Relaxed structures from a DFT study of EtNH2 adsorbed on Si(100)-(2×1), with one H on each dimer atom

They can include metastable forms and reference structures, such as a clean host or a free molecule. Learned potentials proposed many of the starting structures, and made any amorphous part.

A slab (C2H31NSi56), relaxed in r2SCAN+rVV10 with the first 32 atoms held:
90
Lattice="10.8715 0 0 0 10.8715 0 0 0 31" pbc="T T F"
H 0.806 0.806 5.006
H 6.239 0.804 5
H 1.912 1.912 5.006
H 7.35 1.914 5
H 3.524 3.524 5.006
H 8.957 3.522 5
H 4.63 4.63 5.006
H 10.068 4.632 5
H 0.804 6.239 5
H 6.242 6.242 5.006
H 7.348 7.348 5.006
H 1.914 7.35 5
H 3.522 8.957 5
H 8.959 8.959 5.006
H 4.632 10.068 5
H 10.066 10.066 5.006
Si 0 0 5.928
Si 5.436 0 5.928
Si 2.718 2.718 5.928
Si 8.154 2.718 5.928
Si 0 5.436 5.928
Si 5.436 5.436 5.928
Si 2.718 8.154 5.928
Si 8.154 8.154 5.928
Si 4.077 1.359 7.287
Si 9.513 1.359 7.287
Si 1.359 4.077 7.287
Si 6.795 4.077 7.287
Si 4.077 6.795 7.287
Si 9.513 6.795 7.287
Si 1.359 9.513 7.287
Si 6.795 9.513 7.287
Si 8.132 0.025 8.644
Si 5.463 2.695 8.644
Si 10.848 2.74 8.644
Si 8.178 5.409 8.644
Si 2.696 5.459 8.643
Si 0.022 8.134 8.644
Si 5.413 8.176 8.643
Si 2.738 10.85 8.644
Si 1.353 1.356 9.921
Si 4.081 4.078 9.915
Si 6.794 6.791 9.915
Si 9.517 9.521 9.92
Si 6.803 1.365 10.087
Si 9.508 4.068 10.087
Si 1.357 6.794 10.08
Si 4.078 9.515 10.081
Si 2.721 2.716 11.224
Si 5.438 5.434 11.237
Si 8.155 8.154 11.221
Si 10.856 0.016 11.252
Si 5.443 0.003 11.476
Si 8.158 2.715 11.509
Si 10.869 5.43 11.476
Si 2.715 8.156 11.477
Si 4.006 1.434 12.714
Si 1.437 3.997 12.712
Si 6.718 4.154 12.74
Si 4.147 6.723 12.716
Si 9.438 6.871 12.711
Si 6.878 9.439 12.711
Si 1.281 9.588 12.718
Si 9.579 1.288 12.779
Si 2.227 0.496 13.935
Si 0.537 2.204 13.945
Si 4.911 3.232 13.937
Si 3.214 4.936 13.933
Si 7.635 5.971 13.931
Si 5.931 7.664 13.929
Si 10.367 8.651 13.935
Si 8.659 10.345 13.956
H 2.61 0.123 15.33
H 5.25 2.856 15.344
H 2.834 5.309 15.329
H 8.012 5.636 15.339
H 5.562 8.041 15.326
H 10.748 8.261 15.327
H 0.241 2.603 15.353
H 8.976 3.457 15.45
H 8.259 10.636 15.358
N 8.285 2.732 15.617
H 7.396 3.215 15.691
H 9.488 1.468 16.751
C 8.584 2.069 16.888
H 7.774 1.363 17.089
H 9.59 3.706 17.884
C 8.765 3.014 18.068
H 7.862 3.607 18.234
H 8.985 2.465 18.987

A slab (C2H31NSi56), relaxed in r2SCAN+rVV10 with the first 32 atoms held:
90
Lattice="10.8715 0 0 0 10.8715 0 0 0 31" pbc="T T F"
H 0.806 0.806 5.006
H 6.239 0.804 5
H 1.912 1.912 5.006
H 7.35 1.914 5
H 3.524 3.524 5.006
H 8.957 3.522 5
H 4.63 4.63 5.006
H 10.068 4.632 5
H 0.804 6.239 5
H 6.242 6.242 5.006
H 7.348 7.348 5.006
H 1.914 7.35 5
H 3.522 8.957 5
H 8.959 8.959 5.006
H 4.632 10.068 5
H 10.066 10.066 5.006
Si 0 0 5.928
Si 5.436 0 5.928
Si 2.718 2.718 5.928
Si 8.154 2.718 5.928
Si 0 5.436 5.928
Si 5.436 5.436 5.928
Si 2.718 8.154 5.928
Si 8.154 8.154 5.928
Si 4.077 1.359 7.287
Si 9.513 1.359 7.287
Si 1.359 4.077 7.287
Si 6.795 4.077 7.287
Si 4.077 6.795 7.287
Si 9.513 6.795 7.287
Si 1.359 9.513 7.287
Si 6.795 9.513 7.287
Si 8.128 0.024 8.643
Si 5.457 2.695 8.645
Si 10.852 2.741 8.644
Si 8.18 5.412 8.643
Si 2.695 5.456 8.644
Si 0.024 8.128 8.643
Si 5.412 8.18 8.642
Si 2.742 10.85 8.645
Si 1.363 1.362 9.922
Si 4.074 4.073 9.922
Si 6.796 6.797 9.911
Si 9.511 9.512 9.912
Si 6.792 1.359 10.085
Si 9.518 4.077 10.084
Si 1.36 6.791 10.085
Si 4.078 9.516 10.085
Si 10.868 -0.001 11.223
Si 5.437 5.44 11.223
Si 8.155 8.153 11.23
Si 2.722 2.714 11.252
Si 5.433 0.004 11.493
Si 8.155 2.719 11.478
Si 0.005 5.431 11.492
Si 2.717 8.154 11.479
Si 9.59 1.283 12.716
Si 1.437 3.996 12.747
Si 6.718 4.155 12.709
Si 4.154 6.719 12.716
Si 9.438 6.872 12.724
Si 6.873 9.436 12.723
Si 1.283 9.594 12.711
Si 4.003 1.433 12.755
Si 3.239 4.932 13.947
Si 7.645 5.941 13.934
Si 5.943 7.645 13.937
Si 10.369 8.665 13.935
Si 8.664 10.366 13.937
Si 2.203 0.497 13.956
Si 0.502 2.197 13.954
Si 4.945 3.234 13.952
H 2.55 0.036 15.328
H 0.068 2.561 15.336
H 5.396 2.89 15.33
H 2.871 5.356 15.332
H 8.018 5.558 15.33
H 5.564 8.02 15.334
H 10.749 8.291 15.331
H 8.288 10.744 15.333
H 4.437 0.676 16.614
N 2.754 2.77 16.628
H 1.864 3.252 16.69
H 3.469 3.467 16.809
H 2.072 0.96 17.386
C 4.209 1.065 17.607
C 2.834 1.705 17.631
H 4.982 1.795 17.865
H 4.271 0.246 18.325
H 2.614 2.061 18.648

A slab (C2H31NSi56), relaxed in r2SCAN+rVV10 with the first 32 atoms held:
90
Lattice="10.8715 0 0 0 10.8715 0 0 0 31" pbc="T T F"
H 0.806 0.806 5.006
H 6.239 0.804 5
H 1.912 1.912 5.006
H 7.35 1.914 5
H 3.524 3.524 5.006
H 8.957 3.522 5
H 4.63 4.63 5.006
H 10.068 4.632 5
H 0.804 6.239 5
H 6.242 6.242 5.006
H 7.348 7.348 5.006
H 1.914 7.35 5
H 3.522 8.957 5
H 8.959 8.959 5.006
H 4.632 10.068 5
H 10.066 10.066 5.006
Si 0 0 5.928
Si 5.436 0 5.928
Si 2.718 2.718 5.928
Si 8.154 2.718 5.928
Si 0 5.436 5.928
Si 5.436 5.436 5.928
Si 2.718 8.154 5.928
Si 8.154 8.154 5.928
Si 4.077 1.359 7.287
Si 9.513 1.359 7.287
Si 1.359 4.077 7.287
Si 6.795 4.077 7.287
Si 4.077 6.795 7.287
Si 9.513 6.795 7.287
Si 1.359 9.513 7.287
Si 6.795 9.513 7.287
Si 8.131 0.024 8.643
Si 5.458 2.698 8.644
Si 10.848 2.74 8.643
Si 8.174 5.414 8.644
Si 2.696 5.46 8.644
Si 0.028 8.13 8.643
Si 5.412 8.176 8.644
Si 2.742 10.845 8.644
Si 1.359 1.356 9.914
Si 4.081 4.085 9.921
Si 6.788 6.792 9.921
Si 9.517 9.513 9.913
Si 6.794 1.359 10.081
Si 9.512 4.078 10.081
Si 1.367 6.799 10.087
Si 4.073 9.506 10.087
Si 0 0 11.235
Si 2.72 2.716 11.223
Si 8.157 8.152 11.222
Si 5.421 5.452 11.253
Si 8.15 2.722 11.48
Si 0.006 5.436 11.477
Si 2.723 8.15 11.506
Si 5.435 10.868 11.478
Si 9.585 1.288 12.719
Si 4.003 1.435 12.715
Si 1.441 4 12.71
Si 6.716 4.154 12.722
Si 9.438 6.867 12.713
Si 6.873 9.432 12.71
Si 1.281 9.591 12.733
Si 4.147 6.726 12.778
Si 2.205 0.525 13.934
Si 0.501 2.223 13.932
Si 4.929 3.219 13.939
Si 7.657 5.938 13.938
Si 10.345 8.667 13.931
Si 8.65 10.372 13.932
Si 3.219 4.913 13.954
Si 5.967 7.649 13.951
H 2.58 0.178 15.339
H 0.131 2.602 15.329
H 5.308 2.832 15.331
H 8.044 5.562 15.331
H 10.69 8.288 15.337
H 8.271 10.742 15.329
H 2.807 5.207 15.352
H 5.676 8.056 15.354
H 1.942 8.576 15.606
N 2.816 8.13 15.863
H 3.487 8.882 15.985
H 4.412 6.192 16.848
H 1.944 6.594 16.957
C 2.651 7.411 17.13
C 3.979 6.852 17.602
H 4.694 7.657 17.791
H 2.219 8.04 17.923
H 3.858 6.289 18.528
